Relaxed structures: amorphous As30Ge24Te26S20

A learned potential made each cell by melting and quenching, and DFT then relaxed it at 0 K.

A cell of the glass, with its volume free (30 As, 24 Ge, 20 S and 26 Te atoms), relaxed in r2SCAN+rVV10:
100
Lattice="14.2605 0 0 0 14.2605 0 0 0 14.2605" pbc="T T T"
S 9.684 4.203 0.44
As 1.756 0.195 0.569
As 12.628 13.761 0.669
S 6.626 5.462 0.876
As 7.403 13.35 0.867
S 1.813 2.419 1.017
As 5.81 9.037 1.393
Te 8.804 1.206 1.576
As 8.148 9.474 2.074
Te 1.367 8.087 2.192
Te 12.456 1.366 2.507
Te 5.506 2.148 2.567
Ge 8.294 11.857 2.611
Te 0.152 11.739 2.755
Ge 0.657 2.086 2.922
S 4.063 11.545 2.967
S 10.525 11.751 3.073
S 11.837 7.726 3.268
Ge 2.233 10.259 3.273
Te 3.676 5.853 3.563
As 7.274 3.592 3.776
Te 0.296 4.424 4.006
S 2.096 0.678 4.059
Ge 13.734 8.853 4.115
As 6.129 5.747 4.318
Ge 4.785 0.44 4.486
Ge 7.829 8.993 4.468
S 8.668 6.906 4.578
Ge 0.783 13.202 4.833
Ge 5.175 11.14 4.884
Te 7.237 12.743 4.91
S 5.639 8.954 5.089
As 2.633 4.182 5.231
Ge 10.855 7.202 5.175
S 2.18 9.651 5.444
Ge 10.734 11.859 5.368
Te 10.305 0.173 5.623
S 12.726 10.929 5.782
Te 10.7 4.635 6.101
As 13.548 0.276 6.231
As 7.081 2.898 6.175
Ge 8.942 10.389 6.22
S 5.16 1.739 6.329
S 13.516 7.431 6.407
Ge 2.076 11.692 6.378
As 5.839 5.035 6.676
S 4.264 12.149 6.671
Ge 13.201 3.609 6.82
S 10.407 8.652 6.925
Ge 2.081 5.458 7.348
Te 1.421 1.359 7.397
As 7.339 6.77 7.661
Ge 12.61 9.329 7.672
As 9.984 1.377 7.956
As 13.953 5.798 8.02
Te 3.234 7.698 8.158
Ge 9.341 5.452 8.285
Ge 13.565 13.219 8.341
As 0.951 11.336 8.545
Te 7.747 10.598 8.556
As 7.565 13.222 8.631
S 3.14 3.95 8.717
Te 12.132 2.467 9.195
Te 11.371 11.992 9.173
As 0.052 0.948 9.601
Te 10.894 7.103 9.614
As 9.698 13.941 9.734
Te 8.721 3.475 9.821
Te 3.09 12.317 9.757
As 4.896 1.277 9.971
Te 6.36 6.793 10.1
As 0.27 7.927 10.559
S 0.277 4.087 10.724
Ge 2.443 4.766 10.671
As 2.653 7.258 10.674
Te 6.344 13.595 10.972
As 5.71 3.291 11.285
As 2.838 1.329 11.392
Ge 8.446 5.721 11.477
Ge 13.602 5.915 11.653
Ge 11.115 5.72 11.929
S 10.595 1.728 12.288
Ge 2.383 12.287 12.267
S 0.128 12.545 12.362
As 3.517 3.494 12.471
Te 8.666 8.242 12.943
S 6.817 2.341 13.039
As 0.327 8.726 12.96
As 14.162 0.411 13.179
As 3.626 14.189 13.242
As 11.379 3.567 13.343
Te 12.059 9.468 13.284
Te 9.151 12.407 13.361
Ge 7.738 4.367 13.473
Te 2.974 10.073 13.556
Te 5.775 10.662 13.59
Te 0.648 6.303 13.904
As 6.278 7.328 13.915
Ge 10.47 0.304 14.044
As 10.861 7.22 13.986

A cell of the glass, with its volume free (30 As, 24 Ge, 20 S and 26 Te atoms), relaxed in r2SCAN+rVV10:
100
Lattice="14.3786 0 0 0 14.3786 0 0 0 14.3786" pbc="T T T"
S 2.225 6.777 0.289
Te 4.626 1.387 0.448
Ge 11.828 7.921 0.394
S 3.519 11.751 0.365
Ge 7.155 1.857 0.836
Te 12.014 12.895 0.786
As 4.013 9.613 0.989
S 0.207 9.905 0.97
Ge 10.177 11.046 1.033
S 1.101 14.052 1.127
Te 10.69 2.579 1.417
Te 8.374 5.511 1.606
Ge 1.878 8.57 1.612
Te 13.047 6.022 1.727
S 10.977 9.198 2.004
As 6.643 10.681 2.04
Ge 2.679 12.811 2.155
Te 2.048 3.883 2.467
S 4.944 6.781 2.56
As 8.619 12.049 2.659
As 14.376 0.513 2.873
As 6.546 4.325 3.042
As 7.819 8.643 2.957
Te 7.789 1.965 3.374
Te 4.181 0.147 3.475
S 1.718 11.473 3.687
Ge 2.061 1.627 3.832
Ge 3.31 5.764 3.801
S 5.374 11.274 3.835
Te 1.795 7.867 4.152
Ge 14.305 12.76 4.184
As 13.172 6.514 4.341
Te 11.952 11.628 4.345
As 5.99 7.701 4.378
As 8.926 10.258 4.467
Te 12.562 3.963 4.604
Te 10.778 7.358 5.104
As 6.932 5.511 5.196
Ge 6.954 11.311 5.453
S 1.872 2.065 6.032
Te 4.503 4.881 5.983
Ge 11.817 9.596 6.1
Te 7.483 13.789 6.125
S 14.288 13.271 6.351
S 3.608 13.136 6.75
Te 14.294 9.377 6.857
Ge 1.742 14.377 6.882
Ge 12.875 4.378 7.112
As 8.56 8.437 7.195
S 0.506 5.412 7.432
Te 6.254 9.755 7.514
As 10.013 10.455 7.629
S 13.077 2.305 7.916
Te 10.873 5.551 8.236
As 9.546 1.723 8.649
Ge 0.285 7.374 8.559
As 6.909 13.273 8.585
Ge 4.555 13.936 8.618
Te 11.059 13.907 8.707
S 4.299 1.795 8.78
S 1.134 0.055 9.032
Te 2.8 7.692 9.346
S 10.843 10.226 9.72
Ge 7.561 10.942 9.678
Ge 2.354 1.712 9.923
Te 6.469 4.592 9.996
Ge 13.25 10.214 10.006
As 7.886 0.567 10.117
Ge 13.311 2.859 10.078
As 1.205 3.879 10.29
Te 8.589 8.107 10.27
As 6.088 7.157 10.373
As 13.095 7.667 10.391
As 11.572 4.544 10.648
Te 3.422 12.613 10.601
As 9.773 2.867 10.862
As 9.663 13.34 10.857
As 13.249 0.774 11.391
As 2.009 8.994 11.511
Te 5.699 11.384 11.634
As 4.603 3.943 11.752
Ge 10.837 0.901 11.925
As 2.753 0.73 12.128
As 5.09 1.533 12.227
As 0.343 7.295 12.188
S 13.186 10.842 12.272
Ge 5.66 7.012 12.83
Te 1.52 3.319 12.87
Ge 8.861 8.525 12.905
S 9.59 10.619 13.274
Ge 3.514 8.168 13.351
As 13.785 1.868 13.537
Ge 13.595 9.053 13.495
S 10.248 6.864 13.554
Te 12.051 3.814 13.665
As 7.797 3.97 13.946
As 5.448 4.788 13.891
S 6.9 8.462 13.993
Te 7.991 14.016 14.167
Ge 10.464 0.433 14.318

A cell of the glass, with its volume free (30 As, 24 Ge, 20 S and 26 Te atoms), relaxed in r2SCAN+rVV10:
100
Lattice="14.2892 0 0 0 14.2892 0 0 0 14.2892" pbc="T T T"
Te 7.013 4.997 0.103
Ge 9.575 13.598 0.131
As 4.707 3.584 0.166
S 4.772 8.265 0.235
Te 2.179 11.123 0.266
Te 12.238 9.73 0.409
S 0.465 0.489 0.497
As 1.419 7.418 0.463
Te 9.728 7.066 0.563
As 2.443 1.68 0.744
S 7.451 13.673 0.931
Te 12.48 4.199 0.994
As 12.917 12.155 1.169
Ge 5.693 6.724 1.523
Ge 4.568 9.909 1.881
As 9.317 10.717 1.955
As 10.712 12.75 2.148
Te 3.569 5.333 2.228
Te 4.001 0.336 2.325
As 7.262 11.974 2.461
Ge 0.964 6.918 2.98
S 14.213 11.584 2.982
Te 6.712 8.159 3.449
Ge 10.451 4.236 3.479
Te 1.093 2.757 3.669
Te 13.017 8.39 3.849
Te 2.609 9.008 3.802
S 6.801 3.785 3.873
Ge 4.565 3.916 4.17
S 9.634 6.273 4.251
Ge 8.309 13.441 4.318
As 3.342 1.749 4.452
S 6.208 0.299 4.674
S 12.377 4.443 4.697
As 12.234 0.059 4.912
Ge 4.614 7.731 5.001
Ge 13.642 12.38 5.045
Ge 11.643 6.49 5.178
Te 10.536 10.415 5.384
Ge 6.99 2.232 5.496
Ge 0.069 1.175 5.672
Te 1.806 13.165 5.729
As 4.491 5.501 6.056
As 14.1 8.866 6.237
Te 9.385 1.633 6.434
As 2.057 5.564 6.426
Te 7.151 12.186 6.449
As 12.701 10.895 6.813
As 7.868 8.557 6.92
S 5.505 2.81 7.148
Te 5.323 9.216 7.079
Ge 12.49 7.312 7.388
As 1.906 3.337 7.546
Te 11.839 14.013 7.459
Te 13.604 3.108 7.632
As 9.018 10.668 7.585
Te 9.045 5.049 7.808
Ge 7.871 0.013 7.895
As 2.371 7.115 8.333
Ge 1.758 13.946 8.411
Ge 5.663 1.036 8.56
S 4.229 13.673 8.552
As 13.045 5.469 8.898
S 1.311 11.652 8.889
Ge 8.739 7.386 8.972
Te 11.078 8.602 9.227
Te 4.698 6.337 9.37
As 8.724 3.01 9.456
S 9.23 13.773 9.62
As 1.575 3.717 9.935
Te 6.787 11.078 9.925
As 0.892 6.082 10.019
S 10.783 3.217 10.385
Ge 5.532 2.558 10.565
Ge 3.784 4.284 10.702
S 7.312 3.89 11.008
Te 3.603 8.963 11.137
Ge 1.044 11.477 11.076
As 7.77 13.107 11.268
Te 7.632 7.417 11.434
As 11.247 1.25 11.453
S 0.107 9.452 11.483
S 2.261 0.739 11.588
S 13.293 2.159 11.826
S 13.653 12.784 11.934
Ge 6.048 9.63 12.031
As 3.253 11.383 12.158
S 12.716 6.403 12.452
As 9.685 12.038 12.498
Ge 0.256 0.442 12.558
As 9.682 8.677 12.789
Te 5.735 1.46 12.94
As 3.384 5.125 12.976
S 1.357 4.095 13.166
As 3.503 0.094 13.393
As 11.006 5.226 13.351
Te 9.809 1.769 13.65
Ge 0.341 9.351 13.739
As 8.331 10.477 13.868
Ge 14.242 5.688 13.987

A cell of the glass, with its volume free (30 As, 24 Ge, 20 S and 26 Te atoms), relaxed in r2SCAN+rVV10:
100
Lattice="14.0911 0 0 0 14.0911 0 0 0 14.0911" pbc="T T T"
As 12.039 0.961 0.158
Te 5.648 10.481 0.264
S 1.865 4.734 0.523
As 13.58 7.95 0.789
As 9.199 9.732 0.788
As 13.648 2.841 0.884
Ge 4.034 5.205 0.967
Ge 9.979 13.719 0.966
Ge 3.515 11.925 1.186
Te 8.335 4.654 1.336
S 8.178 0.813 1.457
Ge 1.393 6.629 1.694
S 3.568 7.275 1.824
Te 1.546 10.293 1.805
As 11.225 10.702 1.922
As 1.447 1.635 1.965
As 7.373 10.841 2.263
As 4.97 3.484 2.413
As 9.497 7.831 2.452
S 10.342 12.548 2.864
Te 4.224 13.766 2.893
Te 14.013 13.787 2.89
As 7.179 8.504 3.063
Ge 12.741 3.168 3.186
S 10.885 1.861 3.342
S 11.595 5.154 3.295
Ge 9.808 3.809 3.37
As 6.569 5.087 3.366
S 0.661 6.189 3.803
As 11.122 9.114 3.857
As 3.156 3.793 4.138
Ge 2.278 9.596 4.216
S 4.446 10.083 4.638
Te 7.835 3.452 5.029
Ge 4.592 12.287 5.031
Ge 2.067 7.281 5.192
Te 4.571 1.9 5.346
As 14.061 3.005 5.262
Te 7.097 12.965 5.295
S 0.877 10.853 5.439
As 14.082 0.51 5.476
Te 4.174 5.706 5.629
Te 7.545 8.895 5.608
As 9.868 10.237 5.672
Ge 9.279 6.741 5.95
As 11.699 14.064 6.055
As 12.122 3.972 6.577
S 3.434 12.828 6.878
Ge 2.145 10.993 7.304
Te 0.642 7.458 7.414
Te 10.793 8.485 7.382
Ge 11.559 1.832 7.654
Te 12.255 12.139 7.792
As 7.4 13.106 7.92
Te 4.673 2.814 8.003
Te 7.715 5.763 7.973
S 9.369 2.007 8.217
Ge 2.683 8.797 8.496
Te 1.097 1.509 8.569
As 13.645 4.26 8.55
S 4.467 7.403 8.571
Te 6.277 10.856 8.558
Ge 9.898 4.249 8.738
Ge 5.62 0.521 8.954
Ge 9.966 12.515 9.322
Te 0.791 11.67 9.466
As 12.922 2.121 9.722
S 2.07 4.841 9.866
Te 12.529 6.399 9.879
As 8.868 7.163 9.989
Ge 3.801 6.075 10.329
S 9.697 10.466 10.377
S 4.153 13.61 10.426
Ge 2.807 2.593 10.455
Te 2.789 10.127 10.714
Te 7.304 1.376 10.823
Ge 7.494 10.523 10.835
As 6.788 8.149 10.983
S 5.481 4.774 11.062
Te 8.957 4.85 11.256
As 10.314 13.924 11.46
As 12.749 9.549 11.563
Ge 5.519 0.049 12.126
As 13.839 5.929 12.096
As 12.702 13.831 12.055
S 3.591 7.334 12.186
S 1.333 2.064 12.353
As 0.512 8.281 12.63
Te 10.784 8.169 12.726
Ge 7.045 12.189 12.715
Ge 5.165 5.936 12.984
As 9.587 12.207 13.14
Te 10.717 2.967 13.204
Te 13.092 11.513 13.291
Te 7.3 7.388 13.447
S 2.528 12.78 13.429
S 4.683 1.468 13.714
Ge 2.478 0.931 13.838
Ge 8.08 2.372 13.822
As 12.081 6.187 13.87

A cell of the glass, with its volume free (30 As, 24 Ge, 20 S and 26 Te atoms), relaxed in r2SCAN+rVV10:
100
Lattice="14.2793 0 0 0 14.2793 0 0 0 14.2793" pbc="T T T"
As 8.079 6.658 0.014
As 0.167 0 0.128
Te 3.363 9.707 0.132
Te 12.625 7.157 0.207
Ge 10.504 3.819 0.416
Ge 6.964 1.811 0.53
Ge 5.905 10.797 0.505
As 10.718 1.378 0.625
Te 1.25 5.739 0.556
S 0.322 11.329 0.585
As 8.065 4.198 0.67
Te 4.268 2.435 0.828
As 9.424 9.209 0.78
S 8.334 12.787 0.786
As 3.76 6.623 1.326
As 3.789 14.188 1.407
As 13.051 1.558 1.509
Ge 12.767 10.365 1.485
Te 6.407 7.899 1.721
As 1.846 10.583 2.099
Ge 9.355 11.287 2.083
S 11.501 12.036 2.346
Ge 2.017 3.756 2.445
S 11.527 4.412 2.369
Te 10.284 7.809 2.873
As 7.368 1.138 3.018
Te 14.275 8.821 3.016
Ge 5.617 13.66 2.99
As 5.645 11.237 3.06
Te 7.599 4.825 3.308
As 3.971 5.164 3.361
Ge 7.944 8.447 3.833
Ge 9.759 0.48 4.037
As 2.204 1.178 4.059
Ge 10.094 4.296 4.087
As 7.864 10.912 4.092
Te 0.289 13.702 4.271
Te 14.22 4.471 4.472
As 6.01 2.477 4.636
Te 3.019 7.316 4.623
Te 4.459 0.235 5.28
S 10.147 2.437 5.305
S 10.721 5.963 5.444
Te 6.979 6.811 5.653
Te 11.995 10.851 5.709
S 8.854 13.458 5.809
Ge 1.296 2.646 5.852
Ge 1.564 5.773 6.106
S 2.903 4.036 6.633
Te 4.958 10.483 6.642
As 7.221 2.612 6.879
Ge 0.177 13.593 6.894
Ge 8.958 5.36 6.975
As 10.319 9.446 7.206
Te 2.558 12.706 7.385
Ge 8.242 0.445 7.527
Te 14.208 1.74 7.828
As 12.522 12.354 7.807
S 0.583 6.448 8.036
As 3.189 9.108 8.008
As 6.79 9.188 8.038
As 13.806 10.307 8.134
S 10.38 0.759 8.315
Te 5.156 2.22 8.447
As 4.471 6.151 8.38
S 8.962 6.893 8.811
As 9.903 11.355 8.768
S 11.513 4.36 8.904
As 11.985 8.828 8.995
Te 6.575 13.497 9.156
Ge 2.612 11.029 9.405
Ge 2.258 6.054 9.527
As 4.987 8.303 9.531
Ge 7.566 11.083 9.467
Ge 10.62 2.442 9.709
Te 5.707 4.493 9.936
Ge 9.829 5.301 10.06
S 10.891 10.184 10.446
S 8.77 3.35 10.568
As 13.949 13.398 10.714
Te 0.349 10.769 10.77
S 1.863 4.259 10.866
S 4.217 11.429 10.857
Te 1.929 0.281 11.068
S 12.163 2.007 11.254
S 2.214 7.534 11.274
S 9.359 13.912 11.774
S 10.202 6.419 11.971
Te 7.493 10.522 12
Ge 2.521 5.66 12.507
Te 6.236 7.046 12.455
Ge 2.802 12.327 12.523
Ge 11.196 0.52 12.654
As 11.816 5.172 12.933
As 12.864 13.043 12.969
Ge 9.53 11.994 13.109
As 4.678 5.286 13.638
Te 5.127 13.303 13.612
Te 0.165 2.535 13.813
As 11.512 9.469 13.816

A cell of the glass, with its volume free (30 As, 24 Ge, 20 S and 26 Te atoms), relaxed in r2SCAN+rVV10:
100
Lattice="14.2276 0 0 0 14.2276 0 0 0 14.2276" pbc="T T T"
Ge 4.483 7.397 0.012
Ge 3.207 11.944 0.509
S 8.904 1.139 0.638
S 1.749 9.487 0.568
As 10.03 9.056 0.707
Ge 12.855 1.97 0.795
As 12.418 9.693 1.008
Te 5.713 5.446 1.22
Te 9.6 4.867 1.316
Te 4.908 14.198 1.347
S 0.284 3.413 1.395
Ge 2.109 0.598 1.847
As 3.326 8.524 1.889
As 11.896 6.09 2.001
Te 4.962 10.614 2.08
As 9.521 11.131 2.079
As 11.886 11.91 2.191
S 1.459 12.528 2.216
Ge 9.011 2.429 2.591
Te 11.507 1.371 2.893
Ge 3.511 3.119 2.893
As 6.569 7.207 2.985
As 13.368 4.364 3.122
S 5.779 2.752 3.364
As 0.933 6.133 3.386
Ge 8.684 6.029 3.517
As 14.226 9.638 3.979
S 2.672 1.198 4.144
Te 10.859 7.318 4.16
Ge 4.299 13.681 4.219
Te 8.253 0.002 4.378
Ge 2.259 12.282 4.375
As 5.122 6.375 4.789
As 2.252 9.864 4.807
As 7.685 9.987 4.882
Ge 6.183 4.191 5.008
Te 2.382 4.689 5.103
As 13.856 7.463 5.056
S 8.415 4.511 5.17
As 10.954 11.799 5.453
Te 0.185 13.337 5.622
Ge 13.258 11.027 5.775
Ge 7.265 12.317 5.793
As 0.641 2.964 6.29
Te 12.709 4.499 6.278
Te 9.771 9.646 6.479
Te 5.747 9.475 6.562
Te 4.916 12.998 6.737
Ge 8.349 0.999 6.905
As 10.876 1.17 6.874
As 6.362 6.946 6.891
Te 5.272 2.716 6.965
As 0.92 7.503 7.207
As 2.029 9.744 7.27
As 11.014 13.035 7.637
As 14.031 10.565 8.037
As 4.194 6.825 8.205
Te 8.43 12.545 8.156
S 10.433 6.209 8.297
S 13.347 8.378 8.27
Te 2.449 0.876 8.469
Ge 3.843 4.336 8.451
As 1.548 3.295 8.628
Ge 11.66 4.306 8.648
S 7.69 4.632 9.104
As 10.586 2.073 9.19
S 8.009 8.401 9.452
Te 4.902 10.913 9.704
Te 6.346 0.889 9.831
Ge 8.91 6.376 9.958
Te 12.707 0.842 10.093
S 4.879 6.889 10.337
Te 13.382 5.045 10.457
Ge 6.528 3.474 10.6
S 4.314 3.795 10.634
Ge 6.033 8.774 10.58
Ge 2.47 0.363 11.035
Ge 11.895 7.427 11.055
S 1.644 9.262 11.093
S 1.454 12.628 11.082
Te 11.449 10.551 11.406
Te 8.324 14.053 11.559
Ge 13.333 2.727 11.745
Ge 3.09 11.012 11.845
As 4.782 14.112 11.828
S 9.881 6.429 11.947
Te 1.59 2.426 12.466
S 7.713 3.658 12.467
As 9.233 9.952 12.724
Ge 1.408 8.124 12.955
S 2.8 6.369 13.191
Te 6.071 9.182 13.168
Ge 7.398 1.583 13.322
S 11.775 3.026 13.348
As 13.12 11.109 13.318
Te 13.297 7.114 13.418
As 4.928 1.644 13.504
Te 8.427 12.085 14.075
S 13.757 0.088 14.183
As 11.849 13.059 14.211
